Relaxed point defects in In3GaO6 (R-3)

Each is one defect in a periodic cell, named by the atoms that it adds and removes. Nearby atoms may have rearranged, and its site needn't be the most stable one. Unless it was free, the lattice is the bulk crystal's, which may come from another functional.

One interstitial In atom (Ga8In25O48, charge +3), relaxed in r2SCAN:
81
Lattice="0 0 -10.5782 -8.94 5.1615 -3.5261 8.94 5.1615 -3.5261" pbc="T T T"
O 0.645 8.952 -16.207
In -1.66 8.302 -15.553
O 2.845 7.904 -14.846
Ga 8.939 5.161 -14.044
O 3.73 4.141 -13.366
O -1.044 8.907 -13.437
O 0.583 3.729 -12.881
O -1.501 5.388 -12.918
In -3.575 5.722 -12.867
O 0.945 6.419 -12.91
In 2.307 8.046 -12.783
O 7.426 5.286 -12.683
In 5.259 5.648 -12.741
In -1.381 3.44 -11.981
In -6.369 4.739 -12.026
In 2.166 4.842 -11.914
O -5.362 6.537 -11.92
In -0.789 7.191 -11.907
O 3.521 6.511 -11.814
O -2.893 7.554 -11.837
O -3.474 3.999 -11.39
O 2.704 2.755 -11.273
O 5.414 3.909 -11.323
O 0.729 8.726 -11.259
In 8.93 5.163 -11.061
Ga 4.45 7.746 -10.611
O -1.025 3.944 -9.964
O -7.214 4.969 -9.895
O 1.721 5.025 -9.841
O -0.678 6.819 -9.832
O -3.915 6.332 -9.394
O 5.086 6.297 -9.383
O 2.938 7.956 -9.355
In 5.816 4.303 -9.259
In -3.168 4.368 -9.342
O 0.863 1.247 -9.154
In 2.26 2.947 -9.214
In 0.833 8.274 -9.151
Ga 0.024 5.27 -8.843
In -0.92 2.451 -8.499
In -2.289 7.409 -8.454
O -2.982 2.415 -8.399
In 3.11 6.027 -8.388
In -5.83 6.051 -8.378
O -5.097 4.045 -8.312
O 3.878 4.02 -8.291
Ga -8.924 5.164 -8.322
O -0.949 9.091 -8.176
O -1.726 5.313 -7.864
O 0.679 3.683 -7.797
O 7.207 5.329 -7.739
O 1.033 6.604 -7.748
Ga 4.482 2.599 -7.087
O -0.703 1.614 -6.384
O -2.902 7.464 -6.438
O -5.565 6.329 -6.303
O 3.488 6.326 -6.313
O 2.911 2.774 -5.858
O -3.525 3.768 -5.868
O 5.421 3.805 -5.834
In -2.197 5.396 -5.816
In 0.82 3.142 -5.734
In 1.42 6.896 -5.688
In 6.752 5.466 -5.63
Ga 4.549 7.672 -5.315
In -2.316 2.248 -4.857
In -5.27 4.638 -4.926
In 3.666 4.62 -4.862
O -0.598 6.534 -4.873
O -0.952 3.891 -4.783
O 1.544 4.959 -4.763
O -7.399 4.957 -4.65
O -3.739 6.173 -4.337
O 1.021 1.436 -4.207
O 5.202 6.128 -4.223
Ga 0.009 5.145 -3.557
O -5.016 4.082 -2.908
O -2.697 2.34 -2.782
In 1.358 1.747 -2.098
Ga 4.366 2.55 -1.788
O -0.593 1.439 -1.123

One interstitial In atom (Ga8In25O48, charge +1), loosely relaxed in r2SCAN:
81
Lattice="0 0 -10.5782 -8.94 5.1615 -3.5261 8.94 5.1615 -3.5261" pbc="T T T"
O 0.625 8.837 -16.309
In -1.676 8.606 -15.661
O 2.785 7.936 -14.69
In 0.65 8.134 -14.224
O -5.143 4.128 -13.363
O 3.738 4.164 -13.37
O -1.068 8.964 -13.448
O 0.588 3.732 -12.861
O -1.507 5.373 -12.854
O 7.383 5.39 -12.888
O 0.942 6.462 -12.863
In -3.625 5.684 -12.781
In 5.242 5.722 -12.779
Ga -4.445 2.576 -12.329
Ga 4.38 2.562 -12.324
In 2.507 8.096 -12.327
In -6.599 4.911 -11.963
In -1.378 3.412 -11.892
In 2.201 4.798 -11.915
O -5.374 6.568 -11.844
In -0.884 7.166 -11.781
O -2.937 7.558 -11.826
O 3.581 6.454 -11.652
O 2.712 2.737 -11.295
O -3.456 3.99 -11.307
O 5.382 3.991 -11.311
O 0.64 8.744 -11.293
Ga 0.012 0.025 -10.545
O 1.69 4.97 -9.873
O -1.005 3.749 -9.836
O -7.275 4.866 -9.848
O -0.72 6.726 -9.786
O -3.888 6.312 -9.382
O 2.932 7.969 -9.412
O 0.952 1.201 -9.291
O 5.116 6.316 -9.273
In 2.257 2.927 -9.23
In -3.054 4.333 -9.247
In 5.819 4.319 -9.239
In 0.789 8.283 -9.203
Ga -0.008 5.129 -8.827
In 3.111 6.012 -8.474
In -0.808 2.055 -8.352
In -5.808 6.068 -8.356
In -2.303 7.397 -8.405
O -2.92 2.378 -8.285
O 3.867 4.03 -8.293
O -0.957 9.069 -8.185
O -4.91 4.116 -8.118
O 1.033 6.537 -7.891
O 0.695 3.592 -7.777
O -1.703 5.34 -7.765
O 7.234 5.303 -7.745
Ga 4.473 2.61 -7.056
Ga -4.312 2.582 -6.95
O 3.48 6.365 -6.351
O -2.896 7.496 -6.374
O -0.693 1.574 -6.277
O -5.528 6.334 -6.283
In 1.426 6.766 -5.926
O 2.934 2.799 -5.823
O 5.421 3.809 -5.811
In 0.82 3.102 -5.719
O -3.493 3.78 -5.693
In -2.226 5.467 -5.711
In 6.752 5.471 -5.666
Ga -0.025 0.061 -5.191
In -5.289 4.635 -4.857
In 3.661 4.646 -4.863
In -2.231 2.242 -4.78
O -0.935 3.957 -4.774
O 1.523 4.983 -4.759
O -7.41 4.927 -4.704
O -0.598 6.665 -4.744
O 1.041 1.396 -4.25
O -3.779 6.181 -4.253
O 5.148 6.17 -4.255
Ga -0.016 5.093 -3.52
O -2.726 2.385 -2.744
In 1.361 1.716 -2.165
O -0.576 1.42 -1.219

One interstitial In atom (Ga8In25O48, charge +2, atomic moments summing to 0.8 μB), loosely relaxed in r2SCAN:
81
Lattice="0 0 -10.5782 -8.94 5.1615 -3.5261 8.94 5.1615 -3.5261" pbc="T T T"
O 0.625 8.835 -16.297
In -1.68 8.604 -15.666
O 2.762 7.928 -14.687
In 0.649 8.141 -14.226
O -1.062 8.953 -13.452
O -5.147 4.126 -13.358
O 3.74 4.166 -13.367
O 0.593 3.739 -12.859
O -1.505 5.375 -12.85
O 7.384 5.387 -12.886
O 0.939 6.48 -12.872
In -3.625 5.684 -12.779
In 5.243 5.722 -12.779
Ga -4.444 2.574 -12.333
Ga 4.38 2.56 -12.32
In 2.506 8.095 -12.326
In -6.596 4.914 -11.966
In -1.378 3.411 -11.892
In 2.205 4.796 -11.913
O -5.373 6.568 -11.842
In -0.887 7.166 -11.778
O -2.936 7.561 -11.827
O 3.576 6.456 -11.659
O 2.713 2.736 -11.292
O -3.46 3.986 -11.308
O 5.388 3.991 -11.31
O 0.644 8.739 -11.297
Ga 0.012 0.027 -10.546
O -7.281 4.85 -9.852
O 1.69 4.973 -9.875
O -1.009 3.751 -9.837
O -0.718 6.731 -9.786
O -3.888 6.312 -9.381
O 2.931 7.969 -9.412
O 0.951 1.198 -9.287
O 5.116 6.315 -9.277
In 2.257 2.928 -9.229
In -3.054 4.335 -9.247
In 5.817 4.319 -9.238
In 0.791 8.281 -9.202
Ga -0.008 5.13 -8.828
In 3.111 6.012 -8.474
In -0.81 2.058 -8.353
In -5.801 6.073 -8.35
In -2.303 7.398 -8.405
O -2.923 2.379 -8.288
O 3.866 4.031 -8.291
O -0.955 9.069 -8.184
O -4.917 4.117 -8.125
O 1.033 6.538 -7.89
O 0.694 3.591 -7.778
O -1.703 5.343 -7.764
O 7.234 5.3 -7.749
Ga 4.473 2.612 -7.054
Ga -4.315 2.583 -6.951
O -2.893 7.49 -6.372
O -0.69 1.573 -6.277
O -5.528 6.333 -6.278
O 3.476 6.367 -6.348
In 1.425 6.762 -5.929
O 2.931 2.799 -5.82
O 5.421 3.81 -5.807
In 0.821 3.103 -5.721
O -3.495 3.78 -5.695
In -2.228 5.466 -5.713
In 6.752 5.47 -5.667
Ga -0.024 0.061 -5.19
In -5.288 4.633 -4.855
In 3.662 4.647 -4.861
In -2.233 2.242 -4.784
O -0.935 3.961 -4.776
O 1.523 4.986 -4.759
O -7.409 4.924 -4.701
O -0.59 6.674 -4.742
O 1.05 1.391 -4.252
O -3.774 6.176 -4.252
O 5.143 6.173 -4.254
Ga -0.017 5.094 -3.52
O -2.722 2.383 -2.747
In 1.365 1.717 -2.162
O -0.574 1.42 -1.223

O in place of one Ga atom (Ga7In24O49, charge +1), loosely relaxed in r2SCAN:
80
Lattice="0 0 -10.5782 -8.94 5.1615 -3.5261 8.94 5.1615 -3.5261" pbc="T T T"
O 0.532 8.826 -16.254
Ga 4.443 7.755 -15.857
In -1.345 8.474 -15.392
O 2.758 7.918 -14.825
Ga -0.013 5.131 -14.061
O 8.46 5.213 -14.05
O -5.175 4.149 -13.379
O 3.744 4.156 -13.365
O -1.009 8.917 -13.353
O 7.506 5.351 -13.208
O 0.558 3.664 -12.808
O -1.548 5.378 -12.83
In -3.678 5.675 -12.772
In 5.14 5.703 -12.779
O 0.925 6.359 -12.834
In 2.249 8.076 -12.763
In -6.827 4.862 -11.973
In -1.42 3.459 -11.891
In 2.15 4.817 -11.879
In -0.818 7.238 -11.872
O -5.423 6.501 -11.832
O 3.47 6.52 -11.783
O -2.943 7.542 -11.83
O 5.619 4.083 -11.408
O 2.813 2.791 -11.287
O -3.472 3.951 -11.3
O 0.699 8.738 -11.292
Ga -4.478 7.719 -10.598
Ga 4.456 7.715 -10.562
O -1.02 3.834 -9.831
O -7.219 4.972 -9.843
O 1.683 4.989 -9.813
O -0.717 6.833 -9.767
O -3.895 6.284 -9.367
O 5.081 6.295 -9.352
In 5.868 4.322 -9.258
O 2.965 7.896 -9.325
O 0.901 1.339 -9.202
In 2.281 2.934 -9.214
In -3.107 4.295 -9.235
In 0.863 8.338 -9.174
Ga -8.916 5.157 -8.798
Ga 0.006 5.229 -8.763
In -5.854 5.993 -8.395
In 3.089 6.004 -8.369
In -2.332 7.369 -8.377
In -0.764 2.219 -8.331
O -2.887 2.26 -8.35
O -5.029 3.979 -8.282
O 3.898 4.021 -8.298
O -1.001 9.134 -8.297
O -1.74 5.321 -7.771
O 7.232 5.335 -7.791
O 0.699 3.697 -7.699
O 1.015 6.606 -7.748
O -5.402 6.413 -6.371
O -0.693 1.571 -6.315
O 3.474 6.321 -6.296
O -2.703 7.582 -6.314
O 2.939 2.781 -5.834
O -3.503 3.787 -5.836
O 5.419 3.775 -5.807
In 6.678 5.489 -5.766
In 0.821 3.087 -5.656
In -2.184 5.458 -5.702
In 1.396 6.868 -5.672
Ga -4.451 7.748 -5.331
In -2.267 2.236 -4.868
In -5.241 4.649 -4.89
In 3.645 4.611 -4.869
O -7.276 4.959 -4.922
O -0.952 3.906 -4.715
O 1.54 4.933 -4.705
O -0.588 6.515 -4.742
O -3.737 6.193 -4.268
O 1.023 1.389 -4.236
O 5.176 6.145 -4.248
O -2.759 2.397 -2.784
In 1.416 1.694 -2.136
O -0.672 1.425 -1.263

O in place of one Ga atom (Ga7In24O49, charge -1), loosely relaxed in r2SCAN:
80
Lattice="0 0 -10.5782 -8.94 5.1615 -3.5261 8.94 5.1615 -3.5261" pbc="T T T"
O 0.597 8.874 -16.461
Ga -4.451 7.724 -15.82
In -1.375 8.569 -15.576
O 2.762 7.934 -14.829
Ga -0.008 5.143 -14.065
O -0.711 8.867 -13.525
O -5.148 4.143 -13.385
O 0.032 10.152 -13.429
O 3.799 4.135 -13.334
O 7.393 5.386 -12.879
O 0.959 6.326 -12.908
O 0.576 3.727 -12.776
O -1.517 5.399 -12.785
In 5.269 5.683 -12.761
In -3.622 5.681 -12.742
In 2.235 8.014 -12.736
In -6.726 4.807 -12.053
In -1.398 3.419 -11.904
In 2.192 4.824 -11.892
O -5.4 6.486 -11.809
O 3.512 6.503 -11.81
In -0.746 7.214 -11.812
O -2.874 7.57 -11.842
O 2.788 2.767 -11.268
O -3.473 3.978 -11.296
O 5.579 3.952 -11.265
O 0.826 8.464 -11.224
O -7.413 4.826 -9.991
O -1.027 3.769 -9.833
O 1.71 5.003 -9.839
O -0.764 6.684 -9.765
O 4.994 6.315 -9.405
O 0.933 1.236 -9.341
O -3.907 6.302 -9.333
O 2.954 7.969 -9.281
In 2.271 2.92 -9.203
In -3.121 4.337 -9.233
In 5.863 4.361 -9.208
In 0.824 8.247 -9.189
Ga -0.001 5.151 -8.777
In -0.849 2.112 -8.411
O -3.022 2.397 -8.369
In 3.093 6.003 -8.388
In -2.287 7.387 -8.375
O 3.891 3.999 -8.291
O -5.148 4.063 -8.327
In -5.902 6.054 -8.319
O -0.955 9.087 -8.274
O 0.758 3.62 -7.789
O 6.97 5.337 -7.756
O 1.016 6.549 -7.76
O -1.73 5.309 -7.746
Ga -4.496 2.599 -7.054
Ga 4.477 2.584 -7.047
O -0.932 1.983 -6.391
O -5.424 6.337 -6.261
O 3.452 6.333 -6.31
O -2.766 7.54 -6.316
O 2.924 2.777 -5.882
O -3.538 3.811 -5.83
O 5.397 3.761 -5.758
In 0.745 3.06 -5.686
In -2.18 5.445 -5.681
In 6.714 5.469 -5.725
In 1.388 6.864 -5.688
Ga 4.473 7.724 -5.277
In 3.63 4.599 -4.853
In -5.266 4.65 -4.865
In -2.294 2.211 -4.84
O 1.527 4.926 -4.753
O -0.584 6.599 -4.765
O -7.399 4.984 -4.742
O -0.992 3.97 -4.624
O 5.144 6.141 -4.259
O 1.158 1.59 -4.209
O -3.733 6.166 -4.22
O -2.773 2.437 -2.759
In 1.387 1.753 -2.172
O -0.618 1.424 -1.248
Ga -0.018 0.029 -0.025

O in place of one Ga atom (Ga7In24O49, charge -3), loosely relaxed in r2SCAN:
80
Lattice="0 0 -10.5782 -8.94 5.1615 -3.5261 8.94 5.1615 -3.5261" pbc="T T T"
O 0.659 8.89 -16.572
In -1.317 8.599 -15.542
O 2.741 7.885 -14.865
O -3.731 6.198 -14.797
Ga -0.003 5.176 -14.084
O 0.012 9.128 -13.848
O -5.15 4.179 -13.368
O 3.777 4.166 -13.363
O -1.258 8.452 -13.365
O 7.397 5.381 -12.91
O 0.94 6.378 -12.907
O 0.571 3.776 -12.764
O -1.541 5.373 -12.809
In 5.251 5.707 -12.751
In 2.081 8.258 -12.801
In -3.638 5.704 -12.732
Ga -4.484 2.593 -12.323
Ga 4.503 2.612 -12.306
In -6.748 4.849 -11.969
In -1.41 3.43 -11.896
In 2.194 4.909 -11.916
O -5.401 6.582 -11.919
O 3.479 6.575 -11.854
In -0.766 7.158 -11.764
O -2.934 7.52 -11.716
O 2.787 2.821 -11.292
O -3.483 3.989 -11.271
O 5.518 4.018 -11.312
O 0.765 8.502 -11.179
Ga 4.419 7.753 -10.575
O -6.752 5.101 -9.959
O -1.045 3.774 -9.821
O 1.697 5.014 -9.847
O -0.76 6.673 -9.725
O 0.924 1.262 -9.37
O 5.001 6.308 -9.415
O -3.89 6.32 -9.306
In 2.271 2.948 -9.234
In -3.159 4.327 -9.195
In 5.87 4.335 -9.199
O 2.953 7.965 -9.229
In 0.834 8.249 -9.162
Ga -0.014 5.14 -8.757
In -0.841 2.082 -8.39
In 3.101 6.003 -8.384
In -2.299 7.406 -8.364
O -2.985 2.378 -8.334
O 3.891 4.034 -8.29
In -5.89 6.055 -8.342
O -0.952 9.103 -8.295
O -5.076 4.044 -8.169
O 0.745 3.611 -7.786
O 1.021 6.525 -7.753
O -1.74 5.304 -7.727
O 6.957 5.352 -7.737
Ga 4.45 2.579 -7.042
O -0.854 1.823 -6.375
O 3.476 6.338 -6.322
O -5.394 6.373 -6.266
O -2.739 7.567 -6.304
O 2.936 2.842 -5.871
O -3.522 3.795 -5.773
In 0.764 3.014 -5.688
O 5.396 3.785 -5.74
In -2.191 5.457 -5.669
In 6.704 5.493 -5.715
In 1.401 6.885 -5.688
In -2.264 2.199 -4.862
In 3.629 4.637 -4.86
In -5.259 4.675 -4.857
O 1.523 4.933 -4.757
O -7.385 5.024 -4.783
O -0.569 6.586 -4.827
O -0.972 3.956 -4.654
O 5.156 6.173 -4.25
O 1.158 1.617 -4.171
O -2.781 2.46 -2.762
In 1.414 1.809 -2.165
O -0.611 1.445 -1.258
Ga 0.002 0.042 -0.043

O in place of one Ga atom (Ga7In24O49, charge -2, atomic moments summing to 0.9 μB), loosely relaxed in r2SCAN:
80
Lattice="0 0 -10.5782 -8.94 5.1615 -3.5261 8.94 5.1615 -3.5261" pbc="T T T"
O 0.614 8.886 -16.508
In -1.398 8.575 -15.615
O -3.737 6.191 -14.801
O 2.746 7.912 -14.847
Ga -0.002 5.162 -14.083
O 0.176 9.125 -13.872
O -5.161 4.177 -13.364
O -1.074 8.668 -13.376
O 3.779 4.164 -13.348
O 7.388 5.377 -12.891
O 0.951 6.375 -12.917
O 0.564 3.768 -12.766
O -1.536 5.387 -12.812
In 5.249 5.709 -12.756
In 2.192 8.182 -12.757
In -3.636 5.703 -12.74
Ga -4.48 2.59 -12.329
Ga 4.474 2.59 -12.306
In -6.737 4.849 -11.964
In -1.41 3.429 -11.897
In 2.185 4.889 -11.906
O -5.391 6.565 -11.884
O 3.492 6.558 -11.829
In -0.754 7.161 -11.783
O -2.901 7.567 -11.791
O 2.777 2.808 -11.281
O -3.48 3.991 -11.282
O 5.542 3.979 -11.294
O 0.788 8.493 -11.21
O -6.895 5.089 -9.922
O -1.04 3.772 -9.822
O 1.694 5.014 -9.84
O -0.762 6.679 -9.744
O 4.994 6.319 -9.402
O 0.928 1.248 -9.35
O -3.897 6.315 -9.338
O 2.948 7.974 -9.253
In 2.263 2.942 -9.22
In -3.136 4.332 -9.21
In 5.829 4.365 -9.2
In 0.823 8.258 -9.181
Ga -0.013 5.147 -8.759
In -0.84 2.092 -8.384
In 3.083 6.018 -8.38
In -2.301 7.399 -8.385
O -2.986 2.381 -8.335
O 3.874 4.035 -8.284
In -5.897 6.059 -8.338
O -0.958 9.097 -8.277
O -5.067 4.052 -8.202
O 0.737 3.614 -7.781
O 1.008 6.545 -7.752
O -1.739 5.312 -7.734
O 6.956 5.335 -7.744
Ga -4.5 2.604 -7.041
Ga 4.462 2.593 -7.048
O -0.846 1.785 -6.372
O 3.461 6.348 -6.314
O -5.419 6.354 -6.262
O -2.784 7.546 -6.331
O 2.937 2.832 -5.865
O -3.523 3.795 -5.777
O 5.395 3.783 -5.752
In 0.764 3.008 -5.691
In -2.197 5.449 -5.675
In 6.706 5.489 -5.717
In 1.391 6.886 -5.681
In -2.252 2.194 -4.86
In 3.624 4.633 -4.857
In -5.267 4.665 -4.852
O 1.516 4.943 -4.761
O -7.397 5.006 -4.759
O -0.599 6.615 -4.792
O -0.97 3.959 -4.669
O 5.147 6.169 -4.252
O 1.153 1.618 -4.166
O -2.774 2.453 -2.766
In 1.395 1.792 -2.156
O -0.618 1.439 -1.242
Ga -0.003 0.038 -0.029

O in place of one In atom (Ga8In23O49, charge +1, atomic moments summing to 1.7 μB), loosely relaxed in r2SCAN:
80
Lattice="0 0 -10.5782 -8.94 5.1615 -3.5261 8.94 5.1615 -3.5261" pbc="T T T"
O 0.599 8.871 -16.375
Ga 4.46 7.739 -15.827
In -1.36 8.56 -15.417
O 2.759 7.91 -14.819
O -5.163 4.14 -13.352
O 3.763 4.131 -13.366
O -0.96 8.952 -13.327
O 0.599 3.716 -12.906
O 7.35 5.218 -12.938
O -1.536 5.352 -12.908
In 5.316 5.568 -12.783
In -3.662 5.67 -12.755
O 0.985 6.367 -12.845
In 2.355 8.021 -12.761
Ga 0.082 10.161 -12.202
In -1.368 3.433 -11.899
In -6.742 4.817 -11.898
In 2.21 4.808 -11.915
In -0.792 7.16 -11.892
O -5.401 6.501 -11.784
O 3.654 6.506 -11.804
O -2.902 7.533 -11.821
O 2.746 2.741 -11.324
O 5.497 3.935 -11.274
O -3.468 3.964 -11.29
O 0.787 8.685 -11.251
Ga -4.453 7.746 -10.59
Ga -0.041 0.063 -10.525
Ga 4.386 7.742 -10.471
O -1.017 4.029 -9.952
O 1.747 5.002 -9.863
O -7.188 4.938 -9.79
O -0.698 6.793 -9.809
O 1.05 1.164 -9.39
In 2.257 2.888 -9.251
In -2.987 4.383 -9.255
O -3.87 6.334 -9.332
O 5.039 6.318 -9.297
O 2.904 7.944 -9.285
In 5.869 4.319 -9.226
In 0.795 8.248 -9.158
Ga 0.001 5.158 -8.82
In -5.811 5.992 -8.432
In 3.065 5.957 -8.359
In -2.282 7.442 -8.362
O -4.903 3.941 -8.306
O 3.898 3.99 -8.306
O -0.957 9.121 -8.283
O -2.718 2.309 -8.171
O -1.339 2.028 -7.94
O 0.829 3.661 -7.786
O -1.706 5.362 -7.755
O 7.288 5.441 -7.84
O 1.005 6.522 -7.759
O -1.089 1.743 -6.649
O -5.563 6.328 -6.364
O 3.454 6.344 -6.303
O -2.798 7.539 -6.306
O 2.953 2.79 -5.807
In 0.847 3.149 -5.765
O -3.57 3.816 -5.789
O 5.429 3.834 -5.842
In -2.212 5.487 -5.712
In 6.754 5.498 -5.701
In 1.381 6.897 -5.698
Ga -4.488 7.718 -5.277
In 3.667 4.647 -4.866
In -2.393 2.316 -4.763
O -0.943 3.871 -4.822
In -5.332 4.667 -4.821
O -7.438 4.971 -4.758
O 1.536 4.956 -4.763
O -0.604 6.563 -4.746
O 0.908 1.427 -4.402
O -3.812 6.15 -4.262
O 5.158 6.161 -4.232
Ga 0.008 5.134 -3.535
O -2.776 2.388 -2.734
In 1.347 1.732 -2.239
O -0.588 1.451 -1.248

O in place of one In atom (Ga8In23O49, charge -1), loosely relaxed in r2SCAN:
80
Lattice="0 0 -10.5782 -8.94 5.1615 -3.5261 8.94 5.1615 -3.5261" pbc="T T T"
O 0.603 8.854 -16.42
Ga 4.464 7.738 -15.855
In -1.361 8.582 -15.46
O 2.757 7.922 -14.845
O -5.148 4.135 -13.375
O 3.789 4.146 -13.383
O -0.984 8.917 -13.355
O 7.341 5.18 -12.996
O 0.61 3.726 -12.902
O -1.532 5.356 -12.903
O 0.987 6.373 -12.871
In 5.369 5.608 -12.788
In -3.658 5.667 -12.753
In 2.339 8.041 -12.783
Ga 0.046 10.203 -12.293
In -1.357 3.437 -11.887
In -6.767 4.837 -11.945
In 2.237 4.816 -11.936
In -0.788 7.173 -11.905
O -5.388 6.492 -11.787
O 3.646 6.519 -11.846
O -2.901 7.53 -11.819
O 2.752 2.749 -11.338
O 5.487 3.928 -11.287
O -3.465 3.954 -11.293
O 0.769 8.702 -11.3
Ga -4.468 7.739 -10.599
Ga -0.025 0.092 -10.518
Ga 4.434 7.731 -10.507
O -1.015 3.971 -9.929
O 1.739 5.016 -9.913
O -7.213 4.949 -9.831
O -0.691 6.775 -9.839
O 1.052 1.154 -9.388
O -3.854 6.314 -9.342
O 5.032 6.306 -9.289
O 2.922 7.939 -9.325
In 2.181 2.874 -9.24
In -2.973 4.333 -9.23
In 5.859 4.312 -9.243
In 0.8 8.264 -9.201
Ga 0.014 5.138 -8.813
In 3.036 5.935 -8.382
In -5.823 5.993 -8.444
In -2.262 7.437 -8.387
O -4.946 3.97 -8.319
O 3.896 3.975 -8.341
O -0.951 9.121 -8.325
O -2.786 2.279 -8.128
O -1.336 2.344 -7.785
O -1.69 5.386 -7.759
O 7.276 5.393 -7.829
O 1.01 6.595 -7.8
O 0.969 3.829 -7.742
O -1.029 1.684 -6.51
O -5.534 6.337 -6.373
O 3.455 6.339 -6.328
O -2.801 7.521 -6.323
O 2.944 2.776 -5.807
In 0.79 3.131 -5.837
O -3.554 3.823 -5.804
O 5.415 3.827 -5.849
In -2.202 5.493 -5.712
In 6.756 5.494 -5.704
In 1.378 6.889 -5.732
Ga -4.483 7.725 -5.285
In 3.652 4.64 -4.878
In -2.345 2.295 -4.807
O -0.944 3.917 -4.79
In -5.326 4.657 -4.849
O -7.426 4.969 -4.808
O 1.536 4.956 -4.773
O -0.596 6.583 -4.754
O 0.927 1.418 -4.395
O -3.804 6.148 -4.261
O 5.149 6.169 -4.263
Ga 0.016 5.14 -3.544
O -2.76 2.394 -2.767
In 1.359 1.733 -2.244
O -0.583 1.454 -1.28

O in place of one In atom (Ga8In23O49, charge -3), loosely relaxed in r2SCAN:
80
Lattice="0 0 -10.5782 -8.94 5.1615 -3.5261 8.94 5.1615 -3.5261" pbc="T T T"
O 0.575 8.886 -16.429
In -1.337 8.753 -15.373
O 2.709 7.948 -14.851
O -3.811 6.192 -14.795
O 5.102 6.247 -14.818
O -5.192 4.17 -13.362
O 3.817 4.206 -13.348
O 7.185 5.02 -13.35
O -1.001 8.783 -13.239
O 0.609 3.748 -12.892
O -1.556 5.352 -12.937
O 0.961 6.372 -12.879
In 2.299 8.072 -12.772
In -3.692 5.687 -12.727
In 5.436 5.819 -12.669
Ga -4.498 2.612 -12.332
Ga 4.493 2.628 -12.331
Ga 0.01 10.231 -12.272
In -1.384 3.448 -11.907
In 2.237 4.843 -11.931
In -6.828 4.878 -11.924
In -0.803 7.138 -11.875
O 3.521 6.539 -11.813
O -2.937 7.508 -11.767
O -5.43 6.521 -11.748
O 2.766 2.79 -11.319
O -3.487 3.994 -11.305
O 5.484 3.979 -11.268
O 0.768 8.714 -11.295
Ga -0.034 0.082 -10.566
O -1.012 4.036 -9.98
O 1.748 5.029 -9.889
O -7.24 4.97 -9.833
O -0.672 6.768 -9.827
O 1.079 1.169 -9.499
O -3.841 6.323 -9.303
O 5.048 6.31 -9.313
O 2.963 7.956 -9.306
In 2.183 2.897 -9.233
In -2.989 4.305 -9.198
In 5.883 4.314 -9.223
In 0.846 8.26 -9.234
Ga 0.01 5.14 -8.813
In -5.848 6.025 -8.403
In 3.072 5.968 -8.39
O -0.895 9.108 -8.433
O 3.902 3.993 -8.313
O -5.104 4.068 -8.269
In -2.239 7.456 -8.344
O -3.012 2.484 -8.225
O 0.926 3.8 -7.758
O 1.031 6.6 -7.8
O 7.214 5.335 -7.728
O -1.66 5.401 -7.734
O -1.138 0.722 -7.589
Ga -4.475 2.626 -7.042
Ga 4.471 2.595 -7.026
O -0.72 1.389 -6.299
O -5.491 6.396 -6.329
O 3.442 6.359 -6.322
O -2.777 7.517 -6.288
In 0.79 3.066 -5.86
O 2.94 2.798 -5.782
O 5.39 3.835 -5.773
O -3.537 3.849 -5.749
In -2.196 5.518 -5.684
In 1.352 6.907 -5.732
In 6.719 5.51 -5.625
In -2.302 2.237 -4.866
O -0.924 3.886 -4.819
In -5.304 4.687 -4.845
In 3.646 4.68 -4.817
O -7.406 4.976 -4.825
O 1.523 4.956 -4.794
O -0.596 6.621 -4.739
O 0.983 1.414 -4.292
Ga 0.017 5.15 -3.557
O -2.776 2.414 -2.794
In 1.384 1.761 -2.2
O -0.582 1.478 -1.294

O in place of one In atom (Ga8In23O49, charge +2, atomic moments summing to 2.6 μB), loosely relaxed in r2SCAN:
80
Lattice="0 0 -10.5782 -8.94 5.1615 -3.5261 8.94 5.1615 -3.5261" pbc="T T T"
O 0.624 8.887 -16.364
Ga 4.469 7.726 -15.816
In -1.357 8.557 -15.41
O 2.783 7.911 -14.801
Ga 8.873 5.158 -14.096
O 3.759 4.124 -13.358
O -5.139 4.145 -13.327
O -0.964 8.946 -13.322
O 0.595 3.713 -12.897
O 7.377 5.216 -12.933
O -1.534 5.344 -12.899
In 5.325 5.558 -12.784
In -3.66 5.684 -12.76
O 0.984 6.365 -12.846
In 2.35 8.013 -12.749
Ga 0.076 10.16 -12.197
In -1.373 3.405 -11.952
In -6.727 4.798 -11.878
In 2.213 4.815 -11.911
In -0.797 7.161 -11.906
O -5.445 6.512 -11.817
O 3.66 6.506 -11.805
O -2.916 7.526 -11.819
O 2.734 2.739 -11.303
O 5.504 3.934 -11.28
O -3.409 3.965 -11.262
O 0.77 8.677 -11.246
Ga 4.384 7.74 -10.472
O -0.953 3.989 -9.937
O 1.755 5.031 -9.85
O -7.198 4.934 -9.789
O -0.71 6.728 -9.825
O 0.993 1.204 -9.423
O -3.891 6.326 -9.343
O 5.045 6.322 -9.304
O 2.91 7.956 -9.278
In 2.281 2.948 -9.238
In 5.869 4.321 -9.232
In -3.019 4.379 -9.225
In 0.809 8.241 -9.173
Ga 0.037 5.2 -8.77
In -5.832 6 -8.422
In -2.301 7.431 -8.368
O -4.923 3.948 -8.294
O 3.909 4.01 -8.29
In 3.089 5.983 -8.344
O -0.954 9.089 -8.322
O -2.719 2.314 -8.202
O -1.34 2.066 -7.958
O 7.282 5.447 -7.85
O 0.804 3.662 -7.804
O -1.709 5.345 -7.773
O 1.012 6.556 -7.749
Ga 4.477 2.589 -7.064
O -1.095 1.76 -6.681
O -5.569 6.332 -6.353
O 3.453 6.348 -6.289
O -2.792 7.534 -6.312
O 2.939 2.79 -5.823
In 0.839 3.152 -5.77
O -3.565 3.82 -5.8
O 5.422 3.823 -5.836
In -2.21 5.49 -5.713
In 6.742 5.486 -5.721
In 1.39 6.902 -5.679
Ga -4.489 7.715 -5.276
In 3.662 4.64 -4.856
In -2.394 2.321 -4.771
O -0.944 3.874 -4.822
In -5.321 4.668 -4.813
O 1.535 4.954 -4.763
O -7.433 4.975 -4.723
O -0.599 6.565 -4.749
O 0.905 1.426 -4.4
O -3.811 6.153 -4.263
O 5.168 6.152 -4.233
Ga 0.012 5.137 -3.535
O -2.785 2.387 -2.74
In 1.347 1.729 -2.235
O -0.599 1.429 -1.257
